Relaxed crystal structures

BiAsO4 (I41/a), relaxed in r2SCAN+rVV10:
{"group": "I4_1/a", "origin": 2, "cell": {"a": 5.085, "c": 11.651}, "sites": [["As", "4a", 0, 0.25, 0.125], ["Bi", "4b", 0, 0.25, 0.625], ["O", "16f", 0.1408, 0.0045, 0.2029]]}

LiBiCl4 (I41/a), relaxed in r2SCAN+rVV10:
{"group": "I4_1/a", "origin": 2, "cell": {"a": 6.469, "c": 13.393}, "sites": [["Li", "4a", 0, 0.25, 0.125], ["Bi", "4b", 0, 0.25, 0.625], ["Cl", "16f", 0.1698, 0.9732, 0.2057]]}

NaBiCl4 (P2/c), relaxed in r2SCAN+rVV10:
{"group": "P2/c", "cell": {"a": 6.23, "b": 7.707, "c": 6.892, "beta": 92}, "sites": [["Na", "2f", 0.5, 0.6479, 0.25], ["Bi", "2e", 0, 0.1627, 0.25], ["Cl", "4g", 0.246, 0.8887, 0.4332], ["Cl", "4g", 0.2517, 0.392, 0.4155]]}

KBiCl4 (P-1), relaxed in r2SCAN+rVV10:
{"group": "P-1", "cell": {"a": 6.555, "b": 6.904, "c": 7.575, "alpha": 89.07, "beta": 91.15, "gamma": 79.52}, "sites": [["K", "2i", 0.2207, 0.1987, 0.0462], ["Bi", "2i", 0.2024, 0.6957, 0.4304], ["Cl", "2i", 0.0732, 0.4946, 0.7381], ["Cl", "2i", 0.093, 0.9908, 0.7068], ["Cl", "2i", 0.3589, 0.7403, 0.1216], ["Cl", "2i", 0.415, 0.2996, 0.4073]]}

Bi4TaO4(AsO4)3 (P-4), relaxed in r2SCAN+rVV10:
{"group": "P-4", "cell": {"a": 5.155, "c": 11.532}, "sites": [["Ta", "1a", 0, 0, 0], ["As", "1d", 0.5, 0.5, 0.5], ["As", "2g", 0, 0.5, 0.7495], ["Bi", "1b", 0, 0, 0.5], ["Bi", "1c", 0.5, 0.5, 0], ["Bi", "2g", 0, 0.5, 0.2499], ["O", "4h", 0.1499, 0.7287, 0.0835], ["O", "4h", 0.646, 0.2595, 0.578], ["O", "4h", 0.8539, 0.7388, 0.6717], ["O", "4h", 0.2266, 0.6566, 0.8324]]}

NaBiCl4 (P21/c), relaxed in r2SCAN:
{"group": "P2_1/c", "cell": {"a": 7.619, "b": 6.577, "c": 7.468, "beta": 113.22}, "sites": [["Bi", "2a", 0, 0, 0], ["Na", "2d", 0.5, 0, 0.5], ["Cl", "4e", 0.1266, 0.3392, 0.8697], ["Cl", "4e", 0.6482, 0.344, 0.3766]]}

NaBiCl4 (P21212), relaxed in r2SCAN+rVV10:
{"group": "P2_12_12", "cell": {"a": 6.891, "b": 6.342, "c": 7.622}, "sites": [["Bi", "2a", 0, 0, 0.8822], ["Na", "2b", 0, 0.5, 0.4124], ["Cl", "4c", 0.1792, 0.2528, 0.1507], ["Cl", "4c", 0.1706, 0.2326, 0.6482]]}

Li3PbBi3ZnCl16 (P-4), relaxed in r2SCAN+rVV10:
{"group": "P-4", "cell": {"a": 6.46, "c": 13.711}, "sites": [["Zn", "1a", 0, 0, 0], ["Li", "1d", 0.5, 0.5, 0.5], ["Li", "2g", 0, 0.5, 0.7548], ["Bi", "1b", 0, 0, 0.5], ["Pb", "1c", 0.5, 0.5, 0], ["Bi", "2g", 0, 0.5, 0.2594], ["Cl", "4h", 0.1672, 0.7522, 0.0875], ["Cl", "4h", 0.6686, 0.2215, 0.5778], ["Cl", "4h", 0.8298, 0.7741, 0.666], ["Cl", "4h", 0.2846, 0.677, 0.8244]]}

Li7PbBi7ZnCl32 (P-4), relaxed in r2SCAN+rVV10:
{"group": "P-4", "cell": {"a": 6.464, "c": 27.099}, "sites": [["Zn", "1a", 0, 0, 0], ["Pb", "1c", 0.5, 0.5, 0], ["Li", "1b", 0, 0, 0.5], ["Bi", "1d", 0.5, 0.5, 0.5], ["Bi", "2e", 0, 0, 0.2527], ["Li", "2f", 0.5, 0.5, 0.2528], ["Bi", "2g", 0, 0.5, 0.131], ["Li", "2g", 0, 0.5, 0.8754], ["Li", "2g", 0, 0.5, 0.3762], ["Bi", "2g", 0, 0.5, 0.6235], ["Cl", "4h", 0.1667, 0.7518, 0.0442], ["Cl", "4h", 0.8293, 0.774, 0.831], ["Cl", "4h", 0.2843, 0.6768, 0.9112], ["Cl", "4h", 0.6698, 0.2232, 0.2927], ["Cl", "4h", 0.2216, 0.3312, 0.2134], ["Cl", "4h", 0.8304, 0.7772, 0.3365], ["Cl", "4h", 0.2766, 0.6697, 0.4163], ["Cl", "4h", 0.1697, 0.7232, 0.5399]]}

Li5PbBi5ZnCl24 (I-4), relaxed in r2SCAN+rVV10:
{"group": "I-4", "cell": {"a": 6.462, "c": 40.811}, "sites": [["Zn", "2a", 0, 0, 0], ["Pb", "2b", 0, 0, 0.5], ["Li", "2c", 0, 0.5, 0.25], ["Bi", "2d", 0, 0.5, 0.75], ["Bi", "4e", 0, 0, 0.1679], ["Li", "4e", 0, 0, 0.6679], ["Bi", "4f", 0, 0.5, 0.087], ["Li", "4f", 0, 0.5, 0.9172], ["Cl", "8g", 0.1667, 0.7518, 0.0294], ["Cl", "8g", 0.8293, 0.774, 0.8878], ["Cl", "8g", 0.2842, 0.6768, 0.941], ["Cl", "8g", 0.6697, 0.2232, 0.1944], ["Cl", "8g", 0.2217, 0.3311, 0.1418], ["Cl", "8g", 0.8306, 0.7771, 0.2235]]}

Li3PbBi3ZnCl16 (P-4), relaxed in r2SCAN:
{"group": "P-4", "cell": {"a": 6.504, "c": 13.808}, "sites": [["Zn", "1a", 0, 0, 0], ["Li", "1d", 0.5, 0.5, 0.5], ["Li", "2g", 0, 0.5, 0.7554], ["Bi", "1b", 0, 0, 0.5], ["Pb", "1c", 0.5, 0.5, 0], ["Bi", "2g", 0, 0.5, 0.2603], ["Cl", "4h", 0.1678, 0.7533, 0.0867], ["Cl", "4h", 0.6693, 0.2195, 0.577], ["Cl", "4h", 0.8291, 0.7759, 0.6663], ["Cl", "4h", 0.2876, 0.6784, 0.8233]]}

Li3PbBi3ZnCl16 (P2), relaxed in r2SCAN+rVV10:
{"group": "P2", "cell": {"a": 6.458, "b": 13.75, "c": 6.465, "beta": 90.07}, "sites": [["Zn", "1a", 0, -0.0017, 0], ["Li", "1d", 0.5, 0.5116, 0.5], ["Li", "1c", 0.5, 0.7648, 0], ["Li", "1b", 0, 0.2474, 0.5], ["Bi", "1a", 0, 0.4927, 0], ["Bi", "1d", 0.5, 0.0094, 0.5], ["Pb", "1c", 0.5, 0.2647, 0], ["Bi", "1b", 0, 0.7364, 0.5], ["Cl", "2e", 0.748, 0.0829, 0.1728], ["Cl", "2e", 0.8188, 0.9197, 0.7502], ["Cl", "2e", 0.2239, 0.5875, 0.6725], ["Cl", "2e", 0.3321, 0.4295, 0.2279], ["Cl", "2e", 0.7707, 0.6745, 0.8286], ["Cl", "2e", 0.6782, 0.8376, 0.2879], ["Cl", "2e", 0.1547, 0.3422, 0.7669], ["Cl", "2e", 0.7214, 0.1637, 0.6602]]}

Li3PbBi3ZnCl16 (P2), relaxed in r2SCAN+rVV10:
{"group": "P2", "cell": {"a": 12.093, "b": 7.457, "c": 6.759, "beta": 88.83}, "sites": [["Pb", "1a", 0, 0.8729, 0], ["Bi", "1c", 0.5, 0.8714, 0], ["Bi", "2e", 0.2508, 0.1324, 0.5009], ["Zn", "1b", 0, 0.5913, 0.5], ["Li", "1d", 0.5, 0.5935, 0.5], ["Li", "2e", 0.2586, 0.4093, 0.0327], ["Cl", "2e", 0.1395, 0.1526, 0.1688], ["Cl", "2e", 0.631, 0.1543, 0.1561], ["Cl", "2e", 0.3805, 0.8482, 0.3433], ["Cl", "2e", 0.877, 0.839, 0.3601], ["Cl", "2e", 0.1157, 0.6096, 0.2087], ["Cl", "2e", 0.6243, 0.6304, 0.168], ["Cl", "2e", 0.3778, 0.374, 0.3293], ["Cl", "2e", 0.8802, 0.3731, 0.3235]]}
